Relaxed structures from a DFT study of interstitial H in amorphous In-Ga-Zn oxide (In:Ga:Zn = 2:2:1)

They can include metastable forms and reference structures, such as a clean host or a free molecule. Learned potentials proposed many of the starting structures, and made any amorphous part.

A periodic cell (Ga28HIn28O98Zn14, charge +1), relaxed in r2SCAN:
169
Lattice="12.8972 0 0 0 12.8972 0 0 0 12.8972" pbc="T T T"
O 9.489 2.431 0.045
O 10.223 5.011 0.193
Ga 8.096 3.682 0.345
O 9.269 7.941 0.424
O 7.169 10.314 0.523
Ga 11.234 3.476 0.642
In 5.613 1.454 0.743
O 2.064 0.644 0.848
O 5.023 12.347 0.759
Ga 10.682 6.733 0.865
O 11.83 10.848 0.887
Zn 0.36 12.544 0.878
O 12.781 4.633 1.043
Ga 10.058 11.475 1.023
Ga 4.192 4.414 1.076
O 12.252 7.645 1.351
Ga 8.172 9.015 1.42
In 3.231 11.618 1.508
O 7.339 0.78 1.622
O 2.214 8.419 1.607
O 4.201 2.694 1.678
O 2.73 5.34 1.695
O 5.75 5.369 1.671
H 3.048 9.008 1.718
Zn 6.837 11.854 1.716
Zn 0.076 9.483 1.796
O 4.402 9.731 1.864
O 10.081 0.041 2.133
O 8.197 3.802 2.19
O 9.363 10.23 2.172
O 1.329 11.042 2.163
In 8.972 1.829 2.334
Ga 1.129 4.629 2.33
Zn 2.625 1.742 2.391
O 10.992 2.802 2.369
O 10.516 6.251 2.748
O 7.075 8.521 2.811
O 12.763 0.314 3.004
O 1.321 2.99 3.03
In 2.763 6.984 3.068
Ga 12.036 7.181 3.249
Ga 5.686 9.691 3.222
Zn 9.129 5.083 3.372
O 0.784 6.094 3.448
Ga 6.014 5.492 3.454
O 12.162 9.095 3.522
O 6.377 11.377 3.543
O 2.976 12.862 3.533
Ga 1.236 12.173 3.674
Ga 11.066 12.818 3.66
Zn 10.275 9.771 3.798
In 12.42 2.49 3.99
O 4.479 6.372 4.042
O 7.62 1.347 4.303
O 7.529 6.158 4.258
O 2.333 8.393 4.526
O 6.015 4.025 4.567
O 10.556 11.452 4.711
O 10.789 1.357 4.798
O 9.633 8.288 4.797
Ga 6.109 2.256 4.981
In 7.596 8.194 4.982
O 5.505 8.988 4.974
Zn 7.545 12.185 4.957
O 9.107 4.122 5.187
In 0.444 9.241 5.229
O 0.908 11.297 5.202
O 12.371 7.264 5.328
O 4.352 1.858 5.416
O 12.031 4.178 5.392
O 2.403 4.51 5.363
In 3.954 12.711 5.522
O 0.8 1.839 5.575
In 0.635 5.559 5.604
In 9.039 2.003 5.773
Zn 2.513 2.618 5.925
Ga 3.446 8.979 5.869
In 3.866 5.758 5.974
O 7.772 10.213 6.045
In 7.288 4.965 6.132
O 3.982 10.701 6.07
Ga 5.88 10.426 6.292
O 5.985 12.366 6.29
Ga 10.526 4.451 6.382
In 10.743 7.957 6.474
O 8.763 0.072 6.571
O 6.902 2.475 6.728
O 11.819 9.847 6.742
In 10.633 11.905 6.733
O 7.433 7.088 6.944
O 3.921 7.578 6.966
O 1.745 9.324 6.961
O 2.608 0.076 7.143
Zn 12.658 1.85 7.144
O 5.391 5.099 7.137
O 10.373 6.03 7.266
In 1.147 11.519 7.263
O 10.184 2.891 7.392
O 1.504 6.118 7.482
O 12.331 12.87 7.661
Zn 5.694 7.524 7.821
In 7.141 0.453 7.92
In 5.142 3.213 7.923
O 2.992 2.986 7.982
O 5.998 9.539 7.965
O 8.124 4.764 8.079
Ga 1.592 7.883 8.125
O 9.607 8.367 8.214
In 8.232 10.019 8.247
Ga 8.79 6.567 8.26
O 10.028 11.129 8.543
O 5.315 1.227 8.748
O 12.865 2.965 8.672
Ga 9.021 3.35 8.808
In 1.563 4.411 8.781
O 12.755 7.989 8.865
In 11.573 9.76 8.888
In 3.265 0.799 8.97
O 7.18 11.659 9.174
Zn 5.35 10.758 9.3
O 0.562 11.024 9.275
O 8.097 1.898 9.445
O 2.626 8.48 9.537
O 3.694 11.684 9.739
O 5.529 7.356 9.771
In 12.7 0.19 9.908
O 3.111 5.599 9.898
O 5.347 3.656 9.959
O 8.434 6.639 10.119
O 1.685 1.037 10.247
O 11.005 1.398 10.159
Ga 11.762 3.223 10.208
O 10.059 4.113 10.179
O 0.074 4.972 10.236
Ga 3.782 7.299 10.388
O 8.087 9.316 10.511
In 2.183 10.358 10.526
In 6.256 1.92 10.674
In 12.647 7.077 10.69
Ga 7.053 7.772 10.704
Ga 3.999 4.346 10.92
O 11.187 9.591 10.917
Ga 9.496 5.518 11.331
O 5.555 10.616 11.309
In 9.365 0.982 11.39
In 7.612 11.208 11.44
O 4.421 1.013 11.547
O 10.793 6.892 11.503
Zn 9.676 8.548 11.463
O 7.341 0.385 11.585
Ga 4.424 12.052 11.713
O 12.829 12.237 11.824
O 2.685 3.435 11.89
O 0.836 9.291 11.873
Zn 2.435 1.442 12.008
O 12.28 2.989 12.005
O 1.256 6.577 12.024
O 3.701 8.201 12.017
Ga 12.276 10.512 12.01
In 0.918 4.5 12.149
O 9.563 11.856 12.198
O 7.822 5.22 12.255
O 2.942 11.134 12.332
O 4.64 5.285 12.358
O 6.486 7.74 12.474
O 6.506 2.959 12.567
Ga 2 8.064 12.697
Ga 6.28 5.986 12.885
Zn 5.248 9.32 12.865

A periodic cell (Ga28HIn28O98Zn14, charge +1), relaxed in HSE06:
169
Lattice="12.8972 0 0 0 12.8972 0 0 0 12.8972" pbc="T T T"
O 9.5 2.44 0.034
O 10.282 5.048 0.166
Ga 8.088 3.658 0.338
O 9.284 7.947 0.418
O 7.205 10.326 0.52
Ga 11.25 3.494 0.642
In 5.612 1.459 0.75
O 2.079 0.64 0.845
O 5.023 12.359 0.776
Ga 10.664 6.741 0.904
O 11.845 10.868 0.879
Zn 0.383 12.544 0.87
O 12.824 4.604 1.049
Ga 10.075 11.48 1.034
Ga 4.205 4.42 1.104
O 12.237 7.642 1.371
Ga 8.2 9.031 1.42
In 3.24 11.605 1.506
O 7.346 0.801 1.614
O 2.244 8.396 1.591
O 4.203 2.693 1.671
O 2.743 5.335 1.725
O 5.77 5.36 1.678
H 3.068 8.984 1.695
Zn 6.835 11.869 1.712
Zn 0.05 9.49 1.802
O 4.422 9.731 1.86
O 10.075 0.033 2.16
O 8.229 3.787 2.175
O 9.406 10.22 2.172
O 1.34 11.035 2.155
In 8.997 1.827 2.309
Ga 1.146 4.621 2.35
Zn 2.624 1.731 2.396
O 11.015 2.79 2.353
O 10.509 6.256 2.77
O 7.104 8.522 2.796
O 12.771 0.307 3.032
O 1.329 2.988 3.058
In 2.742 6.99 3.078
Ga 5.713 9.683 3.211
Ga 12.036 7.177 3.266
Zn 9.113 5.08 3.381
Ga 6.008 5.502 3.461
O 0.78 6.087 3.46
O 12.164 9.088 3.536
O 6.396 11.367 3.533
O 2.972 12.837 3.534
Ga 1.238 12.147 3.669
Ga 11.074 12.834 3.676
Zn 10.281 9.788 3.827
In 12.421 2.5 4.002
O 4.462 6.367 4.027
O 7.595 1.358 4.316
O 7.519 6.16 4.261
O 2.309 8.382 4.538
O 6.009 4.032 4.567
O 10.597 11.468 4.738
O 10.768 1.389 4.777
O 9.629 8.306 4.822
Ga 6.087 2.264 4.99
In 7.603 8.192 4.981
O 5.558 8.976 4.957
Zn 7.514 12.215 4.954
O 9.089 4.123 5.195
In 0.428 9.235 5.242
O 0.918 11.277 5.204
O 12.362 7.264 5.338
O 4.329 1.837 5.375
O 12.016 4.201 5.388
O 2.392 4.542 5.405
In 3.946 12.698 5.516
O 0.78 1.873 5.6
In 0.621 5.568 5.625
In 9.021 2.012 5.764
Zn 2.511 2.633 5.919
Ga 3.398 8.98 5.89
In 3.89 5.757 5.953
O 3.997 10.679 6.001
In 7.274 4.966 6.132
O 7.778 10.223 6.057
Ga 5.885 10.413 6.269
O 5.966 12.358 6.291
Ga 10.51 4.458 6.379
In 10.735 7.959 6.49
O 8.758 0.096 6.577
O 6.866 2.469 6.733
In 10.608 11.917 6.747
O 11.822 9.828 6.76
O 7.413 7.075 6.932
O 3.917 7.568 6.94
O 1.734 9.319 6.97
O 2.615 0.031 7.143
O 5.38 5.072 7.124
Zn 12.625 1.856 7.157
O 10.36 6.036 7.261
In 1.115 11.528 7.255
O 10.175 2.895 7.379
O 1.45 6.12 7.518
O 12.313 12.866 7.663
Zn 5.685 7.553 7.81
In 7.129 0.454 7.915
In 5.138 3.213 7.948
O 2.996 2.984 7.985
O 5.989 9.552 7.952
O 8.128 4.758 8.055
Ga 1.565 7.886 8.141
O 9.571 8.361 8.203
In 8.224 10.022 8.23
Ga 8.768 6.566 8.251
O 10.023 11.108 8.525
O 12.87 2.956 8.693
O 5.305 1.221 8.753
Ga 9.014 3.349 8.798
In 1.572 4.398 8.779
O 12.742 8.008 8.888
In 11.58 9.778 8.898
In 3.27 0.772 8.951
O 7.189 11.658 9.157
Zn 5.368 10.765 9.308
O 0.571 11.039 9.27
O 8.075 1.908 9.417
O 2.615 8.488 9.535
O 5.516 7.383 9.76
O 3.705 11.68 9.751
In 12.717 0.201 9.915
O 3.111 5.598 9.914
O 5.335 3.635 9.973
O 8.385 6.609 10.103
O 1.709 1.014 10.234
O 11.013 1.385 10.175
Ga 11.755 3.216 10.212
O 10.054 4.105 10.171
O 0.093 4.953 10.23
Ga 3.775 7.306 10.374
O 8.08 9.314 10.514
In 2.189 10.37 10.527
In 6.265 1.906 10.671
In 12.619 7.012 10.651
Ga 7.046 7.772 10.694
Ga 4 4.346 10.932
O 11.18 9.645 10.915
Ga 9.491 5.522 11.318
O 5.576 10.628 11.321
In 9.386 0.974 11.406
O 10.757 6.909 11.401
Zn 9.687 8.566 11.449
In 7.629 11.205 11.442
O 7.378 0.378 11.546
O 4.45 1.008 11.568
Ga 4.439 12.052 11.724
O 12.833 12.252 11.818
O 2.667 3.438 11.867
O 0.859 9.337 11.89
Zn 2.458 1.444 11.999
O 12.277 3.007 12.001
O 1.203 6.591 12.023
O 3.687 8.184 12.006
Ga 12.29 10.528 12.005
In 0.92 4.504 12.147
O 9.565 11.869 12.221
O 7.845 5.214 12.285
O 2.964 11.135 12.333
O 4.657 5.254 12.377
O 6.476 7.722 12.459
O 6.519 2.933 12.556
Ga 1.985 8.065 12.68
Ga 6.291 5.976 12.889
Zn 5.252 9.31 12.86

A periodic cell (Ga28HIn28O98Zn14, charge +1), relaxed in r2SCAN:
169
Lattice="12.8972 0 0 0 12.8972 0 0 0 12.8972" pbc="T T T"
O 9.476 2.405 0.112
O 10.254 4.994 0.089
Zn 5.42 9.262 0.08
Ga 8.061 3.632 0.347
O 9.155 7.902 0.281
O 7.22 10.276 0.571
Ga 11.274 3.535 0.705
Ga 10.559 6.736 0.697
O 2.126 0.609 0.837
In 5.535 1.43 0.759
O 4.986 12.246 0.848
Zn 0.432 12.549 0.839
O 11.933 10.88 0.913
O 12.864 4.688 1.118
O 12.114 7.676 1.071
Ga 10.145 11.455 1.08
Ga 4.198 4.501 1.181
Ga 8.288 8.999 1.438
O 1.847 8.455 1.492
O 7.289 0.789 1.617
O 5.849 5.358 1.63
O 4.174 2.746 1.676
Zn 6.875 11.853 1.715
O 2.82 5.555 1.789
Zn 0.169 9.487 1.797
In 3.333 11.426 1.763
O 4.532 9.458 2.012
O 10.066 0.037 2.173
O 8.182 3.8 2.191
O 9.535 10.131 2.181
O 1.362 11.109 2.23
Zn 2.575 1.788 2.33
In 8.952 1.824 2.333
O 10.965 2.888 2.417
Ga 1.246 4.806 2.426
O 10.426 6.303 2.607
In 3.226 7.597 2.721
O 7.279 8.442 2.847
Ga 12.067 7.1 2.853
O 12.774 0.424 3.003
O 1.36 3.092 3.029
Ga 5.904 9.594 3.308
Zn 9.2 5.042 3.358
Ga 6.162 5.582 3.391
O 0.594 6.142 3.538
O 12.205 8.886 3.491
O 6.493 11.33 3.541
O 3.023 12.881 3.56
Ga 1.246 12.3 3.677
Ga 11.098 12.857 3.682
O 4.64 6.555 3.847
Zn 10.376 9.706 3.866
In 12.44 2.579 3.985
O 7.58 1.417 4.282
O 7.647 6.131 4.302
O 2.461 8.519 4.417
O 5.895 4.127 4.534
O 10.601 11.448 4.685
O 10.799 1.4 4.797
Ga 6.068 2.34 4.957
O 9.85 8.251 4.978
O 5.781 8.904 5.029
Zn 7.535 12.249 4.955
In 7.804 8.156 5.087
In 0.575 9.271 5.083
O 0.844 11.337 5.127
O 9.134 4.115 5.189
O 2.453 4.547 5.299
O 12.041 4.255 5.411
O 4.341 1.867 5.452
O 0.763 1.907 5.615
In 0.693 5.599 5.624
In 3.965 12.705 5.564
In 9.034 2.03 5.75
In 4.027 5.744 5.682
O 4.117 10.654 5.832
Zn 2.496 2.673 5.899
Ga 3.397 9.003 5.931
In 7.285 4.939 6.149
O 0.006 7.515 6.064
O 7.879 10.236 6.124
Ga 5.961 10.385 6.271
O 6.002 12.353 6.306
Ga 10.53 4.483 6.397
O 8.729 0.111 6.53
O 6.873 2.555 6.689
In 10.981 8.004 6.684
In 10.558 11.893 6.729
O 3.918 7.5 6.811
O 11.882 10.063 6.835
O 7.436 7.068 6.981
O 1.79 9.403 6.952
Zn 12.486 1.922 7.121
O 5.369 5.105 7.11
In 0.924 11.523 7.194
O 2.586 12.793 7.158
O 10.415 6.051 7.297
O 10.262 2.871 7.375
O 1.411 5.952 7.611
O 12.224 0.04 7.653
Zn 5.625 7.475 7.768
In 7.126 0.427 7.93
In 5.106 3.218 7.923
Ga 1.312 7.808 7.888
O 2.977 2.892 7.975
O 8.205 4.734 8.038
O 5.953 9.519 7.96
Ga 8.804 6.575 8.242
O 9.619 8.384 8.272
In 8.203 10.003 8.278
O 9.921 11.206 8.578
O 5.285 1.196 8.751
O 0.006 2.747 8.828
Ga 9.04 3.288 8.778
In 1.562 4.282 8.84
O 12.567 8.044 8.806
In 3.241 0.743 8.914
In 11.498 9.9 8.969
O 7.113 11.642 9.21
Zn 5.339 10.698 9.349
O 0.478 11.101 9.259
O 8.043 1.874 9.364
O 2.431 8.338 9.363
O 5.389 7.375 9.724
In 12.712 0.303 9.883
O 3.082 5.522 9.922
O 3.666 11.601 9.861
O 5.327 3.616 9.973
O 8.31 6.6 10.068
O 10.949 1.398 10.22
O 10.026 4.06 10.168
O 12.894 4.871 10.236
O 1.761 0.938 10.285
Ga 11.733 3.196 10.289
Ga 3.619 7.281 10.315
In 2.1 10.226 10.263
In 12.561 6.957 10.529
O 7.992 9.296 10.478
Ga 6.941 7.751 10.62
In 6.262 1.881 10.669
Ga 3.991 4.314 10.954
O 11.077 9.704 10.971
Ga 9.428 5.481 11.246
O 10.691 6.883 11.329
Zn 9.616 8.54 11.348
O 5.551 10.572 11.402
In 7.622 11.189 11.449
In 9.399 0.932 11.5
O 7.373 0.362 11.578
O 4.46 0.942 11.652
O 0.808 9.369 11.715
O 2.626 3.407 11.842
Ga 4.415 11.993 11.781
O 12.776 12.314 11.815
O 1.199 6.574 11.857
O 3.527 8.328 11.907
Zn 2.446 1.446 12.021
Ga 12.275 10.568 11.996
O 12.28 2.977 12.089
In 0.9 4.514 12.181
O 7.819 5.148 12.217
O 9.547 11.826 12.289
O 4.6 5.266 12.391
O 6.406 7.674 12.395
H 3.267 10.007 12.381
O 2.961 10.943 12.471
O 6.483 2.908 12.565
Ga 1.814 8.062 12.648
Ga 6.282 5.923 12.812

A periodic cell (Ga28HIn28O98Zn14, charge +1), relaxed in HSE06:
169
Lattice="12.8972 0 0 0 12.8972 0 0 0 12.8972" pbc="T T T"
O 10.302 4.988 0.073
Ga 8.139 3.551 0.34
O 9.184 7.922 0.278
O 7.186 10.255 0.54
Ga 11.522 3.684 0.619
Ga 10.545 6.726 0.724
O 12.031 10.702 0.743
Zn 0.541 12.492 0.714
O 2.004 0.812 0.789
Ga 10.293 11.351 0.935
O 0.126 4.84 0.992
O 5.078 12.494 1.006
O 12.073 7.663 1.121
In 5.883 1.556 1.33
Ga 4.274 4.538 1.271
O 1.876 8.497 1.414
Ga 8.275 9.012 1.408
O 5.936 5.374 1.721
Zn 7.022 11.8 1.703
O 7.668 0.686 1.785
O 2.893 5.608 1.831
Zn 0.203 9.455 1.805
O 4.295 2.8 1.86
O 10.518 12.884 1.894
In 3.49 11.354 1.99
Zn 2.494 2.038 2.106
O 4.525 9.445 2.109
O 9.528 10.184 2.122
In 9.422 1.813 2.167
O 11.259 2.921 2.23
O 8.329 3.655 2.175
O 1.36 11.217 2.159
Ga 1.277 4.912 2.399
O 10.394 6.273 2.621
In 3.159 7.68 2.763
O 7.328 8.44 2.85
Ga 12.013 7.118 2.894
O 1.354 3.212 3.035
Zn 9.1 5.048 3.348
Ga 5.944 9.553 3.332
O 12.842 0.534 3.371
Ga 6.065 5.734 3.481
O 0.593 6.199 3.534
O 12.205 8.912 3.509
O 6.437 11.319 3.495
Ga 11.12 12.836 3.625
Ga 1.298 12.269 3.682
O 3.127 12.626 3.682
Zn 10.36 9.732 3.826
O 4.552 6.673 3.907
In 12.442 2.622 3.974
O 7.117 1.475 4.344
O 10.34 1.517 4.255
O 7.598 6.136 4.351
O 2.402 8.652 4.431
O 5.656 4.278 4.622
O 10.576 11.488 4.659
O 9.864 8.251 4.939
Zn 7.22 12.459 4.851
Ga 5.771 2.476 5.069
O 5.868 8.917 5.059
O 0.875 11.304 5.14
O 8.99 4.107 5.18
O 11.864 4.365 5.21
In 7.841 8.146 5.151
In 0.504 9.277 5.168
O 2.413 4.509 5.335
O 4.14 1.813 5.509
In 8.792 2.049 5.58
In 0.633 5.511 5.585
In 3.994 5.677 5.703
In 3.94 12.628 5.685
O 0.545 2.139 5.766
Zn 2.39 2.633 6.05
Ga 3.321 9 5.996
O 4.144 10.59 6.015
O 0.013 7.46 6.07
In 7.201 4.938 6.221
O 7.935 10.157 6.244
Ga 10.426 4.459 6.321
Ga 6.009 10.322 6.356
O 5.976 12.288 6.392
O 8.64 0.181 6.476
In 10.96 7.947 6.648
O 6.736 2.712 6.707
In 10.361 11.811 6.698
O 3.887 7.467 6.777
O 11.786 10.017 6.75
O 7.455 7.022 7.009
O 1.749 9.367 7.062
In 0.787 11.737 7.12
Zn 12.189 1.996 7.201
O 5.309 5.154 7.225
O 2.501 12.895 7.183
O 10.226 2.813 7.261
O 10.404 6.01 7.251
O 12.023 0.06 7.571
O 1.358 5.833 7.57
Zn 5.593 7.405 7.77
Ga 1.27 7.668 7.812
In 7.137 0.372 7.987
O 8.263 4.673 8.023
O 5.996 9.435 8.035
O 3.003 2.907 8.055
In 5.097 3.252 8.065
Ga 8.826 6.513 8.25
O 9.654 8.316 8.288
In 8.192 9.894 8.345
O 9.89 11.141 8.588
O 5.323 1.185 8.744
O 12.579 8.033 8.75
Ga 9.064 3.211 8.761
In 1.562 4.223 8.832
O 12.862 2.749 8.863
In 11.488 9.867 8.882
In 3.327 0.603 9.02
O 0.389 11.138 9.138
O 7.137 11.586 9.239
O 2.42 8.094 9.32
O 8.051 1.822 9.382
Zn 5.346 10.689 9.374
O 3.59 11.416 9.557
O 5.423 7.279 9.732
In 2.095 10.073 9.707
In 12.699 0.349 9.851
O 3.073 5.394 10.047
O 5.4 3.548 10.101
O 10.049 4.043 10.132
O 8.293 6.506 10.056
O 1.727 0.963 10.209
O 10.953 1.409 10.223
O 0.044 4.93 10.198
Ga 11.75 3.221 10.31
Ga 3.664 7.147 10.306
In 12.479 6.973 10.467
O 8.027 9.227 10.509
Ga 6.972 7.669 10.63
In 6.232 1.768 10.783
O 11.38 9.456 10.911
Ga 4.064 4.24 11.071
Ga 9.426 5.436 11.236
O 4.329 0.833 11.345
O 10.648 6.845 11.29
Zn 9.704 8.566 11.362
O 5.515 10.667 11.424
In 9.421 0.842 11.463
In 7.616 11.124 11.45
O 7.407 0.29 11.616
O 1.267 9.743 11.666
O 1.127 6.78 11.799
Ga 12.463 10.552 11.849
O 12.728 12.343 11.757
Zn 2.415 1.465 11.936
O 3.678 8.134 11.898
O 12.436 3.064 12.026
O 2.699 3.427 12.015
In 1.05 4.676 12.066
Ga 4.552 12.1 12.086
O 9.598 11.694 12.165
O 7.845 5.08 12.254
O 6.457 7.655 12.409
H 2.403 10.674 12.369
O 4.71 5.211 12.472
Ga 1.96 8.192 12.544
O 6.52 2.766 12.708
Zn 5.209 9.176 12.778
O 3.177 11.092 12.808
O 9.528 2.353 12.894
Ga 6.362 5.924 12.894

A periodic cell (Ga28HIn28O98Zn14, charge +1), relaxed in r2SCAN:
169
Lattice="12.8972 0 0 0 12.8972 0 0 0 12.8972" pbc="T T T"
Ga 0.856 7.934 0.051
O 9.506 2.355 0.196
O 10.306 5.012 0.17
Zn 1.045 12.627 0.269
Ga 8.055 3.555 0.382
O 9.309 7.927 0.437
O 1.933 1.345 0.641
O 7.129 10.157 0.551
In 5.39 1.308 0.73
Ga 11.251 3.469 0.751
O 4.726 12.037 0.81
Ga 10.649 6.691 0.895
O 11.714 10.739 0.915
O 0.022 4.597 1.093
O 12.289 7.534 1.143
In 3.154 10.456 1.151
Ga 10.049 11.491 1.193
Ga 4.317 4.48 1.264
O 1.824 8.681 1.442
Ga 8.233 8.975 1.509
O 7.106 0.568 1.567
O 2.845 5.516 1.648
O 5.938 5.376 1.654
Zn 6.528 11.661 1.721
O 4.253 2.744 1.751
Zn 0.177 9.881 1.963
O 1.453 11.406 1.986
O 4.484 9.127 2.095
O 10.07 0.127 2.235
O 8.208 3.697 2.225
O 9.311 10.244 2.301
In 8.667 1.651 2.353
Zn 2.596 1.837 2.39
Ga 1.294 4.775 2.388
O 10.97 3.092 2.555
In 3.04 7.449 2.717
O 10.623 6.275 2.757
O 7.223 8.397 2.924
O 12.819 0.563 3.237
O 1.44 3.177 3.191
Zn 9.718 4.592 3.247
Ga 12.182 7.157 3.217
Ga 6.199 5.652 3.422
O 0.914 6.246 3.437
O 12.197 9.044 3.435
Ga 5.776 9.468 3.382
O 6.342 11.221 3.597
Ga 1.355 12.378 3.598
Ga 11.14 0.06 3.735
O 2.942 0.372 3.751
O 4.573 6.504 3.823
Zn 10.323 9.762 3.867
In 12.505 2.625 4.07
O 7.532 1.367 4.257
O 2.448 8.539 4.385
O 5.887 4.138 4.494
O 7.547 6.21 4.473
O 10.623 11.497 4.658
O 10.833 1.448 4.924
Ga 6.074 2.38 4.945
O 9.784 8.337 4.982
O 0.998 11.3 5.027
Zn 7.486 12.173 4.954
O 5.604 8.855 5.14
In 0.553 9.259 5.128
O 9.171 4.109 5.153
In 7.751 8.192 5.154
O 11.995 4.434 5.263
O 12.541 7.336 5.39
O 2.5 4.571 5.455
In 3.957 12.761 5.545
O 4.418 1.968 5.7
In 0.756 5.6 5.668
In 4.095 5.761 5.694
In 9.01 2.038 5.75
O 0.683 2.195 5.835
Zn 2.506 2.658 5.938
Ga 3.458 8.987 5.855
O 4.046 10.704 5.952
In 7.31 4.949 6.144
O 7.797 10.247 6.096
Ga 5.888 10.424 6.318
O 5.978 12.391 6.312
Ga 10.548 4.524 6.363
O 8.715 0.106 6.506
O 6.97 2.616 6.629
In 10.978 7.984 6.614
O 11.942 9.988 6.735
In 10.558 11.882 6.679
O 3.795 7.491 6.925
O 1.785 9.281 6.902
Zn 12.229 1.889 7.12
O 5.405 5.112 7.13
O 7.45 7.154 7.092
In 0.992 11.497 7.132
O 2.542 12.882 7.096
O 10.307 2.906 7.374
O 10.505 6.049 7.357
O 12.229 12.871 7.581
In 5.112 3.166 7.825
O 1.359 5.951 7.756
Zn 5.612 7.519 7.789
In 7.152 0.425 7.942
O 2.984 2.878 8.024
O 8.275 4.772 7.99
O 5.947 9.542 7.984
Ga 1.731 7.804 8.07
Ga 8.859 6.591 8.256
O 9.695 8.379 8.269
In 8.229 9.975 8.275
O 9.974 11.145 8.487
O 12.769 8.069 8.694
O 5.313 1.226 8.756
Ga 9.04 3.318 8.762
In 1.445 4.006 8.84
In 3.265 0.699 8.875
O 12.801 2.535 8.906
In 11.584 9.87 8.908
O 0.518 11.089 9.207
O 7.181 11.629 9.174
O 7.986 1.945 9.293
Zn 5.342 10.773 9.327
O 2.644 8.622 9.481
In 12.702 0.276 9.784
O 5.522 7.434 9.757
O 3.684 11.665 9.799
O 5.33 3.728 9.877
O 12.823 4.759 10.15
O 8.408 6.548 10.088
O 1.758 0.88 10.227
O 10.87 1.296 10.207
O 9.997 4.023 10.211
In 12.459 6.791 10.216
Ga 11.627 3.065 10.31
O 3.147 6.08 10.262
O 8.069 9.302 10.516
In 2.03 10.361 10.515
Ga 7.098 7.729 10.622
Ga 3.912 7.81 10.553
In 6.265 1.967 10.662
Ga 4.048 4.523 10.828
H 2.341 6.212 10.856
O 10.964 9.796 10.867
O 2.438 3.612 11.088
Ga 9.491 5.467 11.315
O 10.761 6.87 11.322
O 5.559 10.712 11.332
In 7.607 11.214 11.44
O 7.399 0.399 11.492
Zn 9.69 8.536 11.46
In 9.415 0.886 11.576
O 4.468 1.023 11.648
O 1.093 6.568 11.749
Ga 4.29 12.037 11.739
O 12.681 12.303 11.736
Zn 2.513 1.706 11.786
O 0.598 9.384 11.826
Ga 12.07 10.614 12.021
O 12.192 2.939 12.092
In 0.802 4.448 12.125
O 3.727 8.707 12.108
O 7.873 5.056 12.227
O 2.575 11.421 12.261
O 4.684 5.11 12.419
O 6.54 7.587 12.376
O 9.484 11.811 12.379
O 6.49 2.82 12.628
Ga 6.343 5.86 12.81
Zn 5.482 9.215 12.792
